Relaxed crystal structures

Hg2BeTe3 (Cmc21), relaxed in SCAN:
{"group": "Cmc2_1", "cell": {"a": 13.071, "b": 7.554, "c": 7.183}, "sites": [["Hg", "8b", 0.1569, 0.1687, 0], ["Be", "4a", 0, 0.3444, 0.4882], ["Te", "4a", 0, 0.3667, 0.834], ["Te", "8b", 0.1522, 0.186, 0.3868]]}
